Relaxed structures from a DFT study of these cases:
- Ga in place of one Ni atom 0.3 Å below the Ni/Si-terminated NiSi(111) surface; axes b < a < c
- Ga in place of one Ni atom 0.5 Å below the Ni/Si-terminated NiSi(111) surface; axes b < a < c
- Ga in place of one Ni atom 1.7 Å below the Ni/Si-terminated NiSi(111) surface; axes b < a < c
- Ga in place of one Ni atom 4.0 Å below the Ni/Si-terminated NiSi(111) surface; axes b < a < c

They can include metastable forms, forms that only their symmetry keeps from distorting, and reference structures, such as a clean host or a free molecule. Many lattices were held, and may come from another functional. Learned potentials proposed many of the starting structures, and made any amorphous part.

A slab (1 Ga, 35 Ni and 40 Si atoms), relaxed in rev-vdW-DF2 with the first 26 atoms held:
76
Lattice="10.154 0 0 -0.47 7.5943 0 0 0 24.3" pbc="T T F"
Si 8.977 0.833 5.5
Si 3.665 4.63 5.5
Ni 1.128 0.699 5.714
Ni 5.97 4.496 5.714
Si 5.958 2.223 5.849
Si 0.646 6.02 5.849
Si 3.379 1.497 5.925
Si 8.221 5.294 5.925
Ni 8.209 3.022 6.06
Ni 2.897 6.819 6.06
Si 0.36 2.887 6.274
Si 5.202 6.684 6.274
Ni 7.278 0.711 7.01
Ni 1.966 4.508 7.01
Ni 4.285 3.147 7.279
Ni 9.127 6.944 7.279
Si 1.049 0.97 8.015
Si 5.891 4.768 8.015
Ni 3.354 0.836 8.229
Ni 8.196 4.633 8.229
Si 5.605 1.635 8.44
Si 8.184 2.361 8.365
Si 0.293 5.432 8.44
Si 2.872 6.158 8.365
Ni 0.281 3.159 8.575
Ni 5.123 6.956 8.575
Si 2.585 3.021 8.768
Si 7.426 6.812 8.772
Ni 9.501 0.854 9.542
Ni 4.191 4.647 9.556
Ni 6.478 3.291 9.82
Ni 1.186 7.094 9.802
Si 3.249 1.143 10.516
Si 8.067 4.931 10.527
Ni 0.239 4.799 10.731
Ni 5.564 1.004 10.776
Si 7.81 1.779 10.933
Si 0.21 2.529 10.879
Si 2.498 5.572 10.94
Si 5.075 6.31 10.897
Ni 2.462 3.303 11.079
Ni 7.307 7.095 11.083
Si 9.625 6.974 11.301
Si 4.777 3.182 11.362
Ni 1.532 1.005 12.017
Ni 6.38 4.792 12.087
Ni 8.67 3.451 12.272
Ni 3.38 7.258 12.265
Si 0.138 5.087 13.03
Si 5.41 1.296 13.104
Ni 7.721 1.134 13.196
Ni 2.437 4.933 13.223
Si 9.983 1.929 13.422
Si 2.393 2.67 13.397
Si 7.221 6.485 13.413
Si 4.669 5.726 13.458
Ni 9.504 7.262 13.598
Ni 4.682 3.447 13.696
Si 1.678 7.118 13.761
Si 7.019 3.304 13.932
Ni 8.561 4.984 14.475
Ni 3.685 1.175 14.574
Ni 0.664 3.602 14.794
Ni 5.497 7.395 14.853
Si 7.587 1.213 15.581
Si 2.141 5.2 15.609
Ni 9.869 1.361 15.688
Ni 4.511 5.189 15.679
Si 9.289 6.688 15.943
Ni 1.314 7.398 15.945
Si 1.903 2.079 16.018
Si 4.088 3.011 16.047
Si 6.898 5.886 15.964
Si 8.817 3.369 16.102
Si 3.595 7.194 16.272
Ga 6.375 3.504 16.786

A slab (1 Ga, 35 Ni and 40 Si atoms), relaxed in rev-vdW-DF2 with the first 26 atoms held:
76
Lattice="10.154 0 0 -0.47 7.5943 0 0 0 24.3" pbc="T T F"
Si 8.977 0.833 5.5
Si 3.665 4.63 5.5
Ni 1.128 0.699 5.714
Ni 5.97 4.496 5.714
Si 5.958 2.223 5.849
Si 0.646 6.02 5.849
Si 3.379 1.497 5.925
Si 8.221 5.294 5.925
Ni 8.209 3.022 6.06
Ni 2.897 6.819 6.06
Si 0.36 2.887 6.274
Si 5.202 6.684 6.274
Ni 7.278 0.711 7.01
Ni 1.966 4.508 7.01
Ni 4.285 3.147 7.279
Ni 9.127 6.944 7.279
Si 1.049 0.97 8.015
Si 5.891 4.768 8.015
Ni 3.354 0.836 8.229
Ni 8.196 4.633 8.229
Si 5.605 1.635 8.44
Si 8.184 2.361 8.365
Si 0.293 5.432 8.44
Si 2.872 6.158 8.365
Ni 0.281 3.159 8.575
Ni 5.123 6.956 8.575
Si 2.587 3.024 8.775
Si 7.428 6.818 8.777
Ni 9.501 0.849 9.553
Ni 4.199 4.647 9.551
Ni 6.501 3.29 9.807
Ni 1.168 7.092 9.815
Si 3.232 1.141 10.515
Si 8.091 4.94 10.517
Ni 5.554 1.001 10.733
Ni 0.253 4.804 10.762
Si 0.217 2.526 10.883
Si 2.512 5.577 10.917
Si 5.073 6.322 10.874
Si 7.801 1.762 10.965
Ni 2.475 3.301 11.098
Ni 7.312 7.098 11.102
Si 4.792 3.165 11.314
Si 9.626 6.985 11.363
Ni 1.534 1.023 12.047
Ni 6.378 4.81 12.034
Ni 8.673 3.455 12.259
Ni 3.397 7.259 12.25
Si 5.46 1.273 13.065
Si 0.101 5.063 13.085
Ni 2.416 4.931 13.183
Ni 7.777 1.142 13.319
Si 10.002 1.97 13.437
Si 4.664 5.717 13.438
Si 7.285 6.481 13.409
Si 2.367 2.684 13.45
Ni 4.656 3.446 13.597
Ni 9.546 7.265 13.689
Si 6.984 3.301 13.793
Si 1.701 7.106 13.751
Ni 3.714 1.16 14.522
Ni 8.529 4.936 14.544
Ni 5.484 7.372 14.83
Ni 0.643 3.582 14.945
Si 2.252 5.173 15.525
Si 7.312 1.407 15.694
Ni 4.552 5.141 15.684
Ga 9.818 1.097 15.929
Si 6.797 5.849 15.891
Ni 1.324 7.438 15.929
Si 4.482 2.896 15.978
Ni 6.658 3.596 16.002
Si 2.154 2.121 16.067
Si -0.155 5.726 16.175
Si 3.62 7.189 16.273
Si 8.916 3.633 16.602

A slab (1 Ga, 35 Ni and 40 Si atoms), relaxed in rev-vdW-DF2 with the first 26 atoms held:
76
Lattice="10.154 0 0 -0.47 7.5943 0 0 0 24.3" pbc="T T F"
Si 8.977 0.833 5.5
Si 3.665 4.63 5.5
Ni 1.128 0.699 5.714
Ni 5.97 4.496 5.714
Si 5.958 2.223 5.849
Si 0.646 6.02 5.849
Si 3.379 1.497 5.925
Si 8.221 5.294 5.925
Ni 8.209 3.022 6.06
Ni 2.897 6.819 6.06
Si 0.36 2.887 6.274
Si 5.202 6.684 6.274
Ni 7.278 0.711 7.01
Ni 1.966 4.508 7.01
Ni 4.285 3.147 7.279
Ni 9.127 6.944 7.279
Si 1.049 0.97 8.015
Si 5.891 4.768 8.015
Ni 3.354 0.836 8.229
Ni 8.196 4.633 8.229
Si 5.605 1.635 8.44
Si 8.184 2.361 8.365
Si 0.293 5.432 8.44
Si 2.872 6.158 8.365
Ni 0.281 3.159 8.575
Ni 5.123 6.956 8.575
Si 2.585 3.024 8.774
Si 7.428 6.821 8.774
Ni 9.507 0.85 9.551
Ni 4.198 4.642 9.556
Ni 6.491 3.288 9.824
Ni 1.184 7.095 9.802
Si 3.241 1.14 10.524
Si 8.086 4.934 10.518
Ni 5.553 0.994 10.726
Ni 0.253 4.8 10.748
Si 0.225 2.525 10.885
Si 2.512 5.58 10.931
Si 5.074 6.314 10.89
Si 7.82 1.768 10.95
Ni 2.475 3.306 11.096
Ni 7.323 7.096 11.097
Si 9.642 6.978 11.319
Si 4.788 3.18 11.364
Ni 6.383 4.816 12.05
Ni 1.553 1.032 12.05
Ni 8.688 3.459 12.266
Ni 3.398 7.254 12.283
Si 5.549 1.265 13.003
Si 0.127 5.046 13.072
Ni 2.458 4.943 13.219
Ni 7.805 1.139 13.267
Si 2.393 2.702 13.434
Si 7.269 6.462 13.417
Si 10.015 1.982 13.493
Si 4.691 5.724 13.512
Ni 9.513 7.275 13.602
Ni 4.678 3.42 13.687
Si 1.623 7.055 13.721
Si 7.007 3.319 13.807
Ni 8.6 4.973 14.582
Ga 3.904 1.078 14.795
Ni 0.772 3.64 14.901
Ni 5.602 7.406 14.87
Si 2.309 5.25 15.598
Si 7.581 1.39 15.663
Ni 9.956 1.367 15.711
Ni 4.675 5.237 15.776
Ni 1.468 7.457 15.941
Ni 6.717 3.627 15.999
Si 6.951 5.923 16.011
Si 9.404 6.719 15.957
Si 2.007 2.182 16.166
Si 4.478 3.115 16.27
Si 8.997 3.372 16.292
Si 3.693 7.035 16.739

A slab (1 Ga, 35 Ni and 40 Si atoms), relaxed in rev-vdW-DF2 with the first 26 atoms held:
76
Lattice="10.154 0 0 -0.47 7.5943 0 0 0 24.3" pbc="T T F"
Si 8.977 0.833 5.5
Si 3.665 4.63 5.5
Ni 1.128 0.699 5.714
Ni 5.97 4.496 5.714
Si 5.958 2.223 5.849
Si 0.646 6.02 5.849
Si 3.379 1.497 5.925
Si 8.221 5.294 5.925
Ni 8.209 3.022 6.06
Ni 2.897 6.819 6.06
Si 0.36 2.887 6.274
Si 5.202 6.684 6.274
Ni 7.278 0.711 7.01
Ni 1.966 4.508 7.01
Ni 4.285 3.147 7.279
Ni 9.127 6.944 7.279
Si 1.049 0.97 8.015
Si 5.891 4.768 8.015
Ni 3.354 0.836 8.229
Ni 8.196 4.633 8.229
Si 5.605 1.635 8.44
Si 8.184 2.361 8.365
Si 0.293 5.432 8.44
Si 2.872 6.158 8.365
Ni 0.281 3.159 8.575
Ni 5.123 6.956 8.575
Si 2.583 3.022 8.779
Si 7.425 6.817 8.771
Ni 9.503 0.853 9.548
Ni 4.187 4.642 9.542
Ni 6.49 3.293 9.802
Ni 1.185 7.094 9.809
Si 3.244 1.146 10.523
Si 8.071 4.94 10.519
Ni 0.233 4.797 10.739
Ni 5.561 1.012 10.783
Si 7.807 1.771 10.933
Si 0.217 2.523 10.893
Si 2.486 5.553 10.948
Si 5.049 6.329 10.872
Ni 2.46 3.298 11.109
Ni 7.303 7.093 11.09
Si 4.782 3.173 11.311
Si 9.633 6.98 11.317
Ni 6.358 4.816 12.037
Ni 1.551 1.037 12.068
Ni 3.343 7.251 12.243
Ni 8.668 3.455 12.259
Si 0.13 5.073 13.061
Ni 7.659 1.133 13.19
Si 5.251 1.27 13.19
Ni 2.434 4.942 13.281
Si 4.663 5.784 13.428
Si 7.218 6.479 13.41
Si 9.932 1.939 13.459
Si 2.492 2.638 13.479
Ni 4.659 3.5 13.581
Ni 9.488 7.262 13.596
Si 6.958 3.292 13.775
Si 1.654 7.138 13.765
Ni 8.518 4.948 14.478
Ni 0.632 3.609 14.833
Ni 5.53 7.395 14.828
Si 7.547 1.355 15.573
Ni 9.842 1.365 15.703
Si 2.126 5.213 15.689
Ni 4.483 5.258 15.669
Si 1.99 2.001 15.84
Si 4.166 3.07 15.843
Ni 1.257 7.366 15.937
Ni 6.514 3.546 15.963
Si 6.836 5.803 16.007
Si 9.167 6.707 15.96
Si 3.544 7.322 16.144
Si 8.875 3.411 16.224
Ga 5.574 1.357 17.197

A slab (1 Ga, 35 Ni and 40 Si atoms), relaxed in rev-vdW-DF2 with the first 26 atoms held:
76
Lattice="10.154 0 0 -0.47 7.5943 0 0 0 24.3" pbc="T T F"
Si 8.977 0.833 5.5
Si 3.665 4.63 5.5
Ni 1.128 0.699 5.714
Ni 5.97 4.496 5.714
Si 5.958 2.223 5.849
Si 0.646 6.02 5.849
Si 3.379 1.497 5.925
Si 8.221 5.294 5.925
Ni 8.209 3.022 6.06
Ni 2.897 6.819 6.06
Si 0.36 2.887 6.274
Si 5.202 6.684 6.274
Ni 7.278 0.711 7.01
Ni 1.966 4.508 7.01
Ni 4.285 3.147 7.279
Ni 9.127 6.944 7.279
Si 1.049 0.97 8.015
Si 5.891 4.768 8.015
Ni 3.354 0.836 8.229
Ni 8.196 4.633 8.229
Si 5.605 1.635 8.44
Si 8.184 2.361 8.365
Si 0.293 5.432 8.44
Si 2.872 6.158 8.365
Ni 0.281 3.159 8.575
Ni 5.123 6.956 8.575
Si 2.595 3.028 8.791
Si 7.418 6.845 8.768
Ni 9.509 0.829 9.552
Ni 4.197 4.654 9.562
Ni 6.508 3.301 9.812
Ni 1.182 7.087 9.821
Si 8.054 5.016 10.448
Si 3.256 1.133 10.527
Ni 5.568 0.997 10.763
Si 0.366 2.459 10.799
Ni 0.231 4.77 10.817
Si 7.8 1.708 10.878
Si 5.078 6.312 10.91
Si 2.51 5.584 10.968
Ni 2.515 3.312 11.136
Ni 7.324 7.086 11.145
Si 4.827 3.186 11.331
Si 9.653 6.955 11.357
Ni 1.579 1.008 12.081
Ni 6.432 4.824 12.096
Ni 3.418 7.269 12.29
Ga 8.71 3.517 12.354
Si 5.487 1.288 13.099
Si 0.277 5.175 13.195
Ni 7.795 1.202 13.273
Ni 2.519 4.95 13.275
Si 2.45 2.679 13.465
Si 4.723 5.79 13.533
Si 7.282 6.511 13.48
Si -0.028 1.888 13.621
Ni 4.669 3.495 13.606
Ni 9.547 7.256 13.654
Si 1.761 7.157 13.844
Si 6.9 3.325 13.985
Ni 3.806 1.197 14.611
Ni 8.624 4.982 14.601
Ni 0.792 3.627 14.943
Ni 5.639 7.43 14.929
Si 7.637 1.412 15.697
Si 2.316 5.197 15.691
Ni 10.007 1.391 15.839
Ni 4.681 5.189 15.766
Si 4.552 2.956 16.009
Si 9.378 6.748 16.035
Ni 1.443 7.416 16.034
Si 2.143 2.111 16.085
Ni 6.771 3.638 16.148
Si 6.969 5.925 16.089
Si 3.719 7.196 16.316
Si 9.049 3.414 16.352
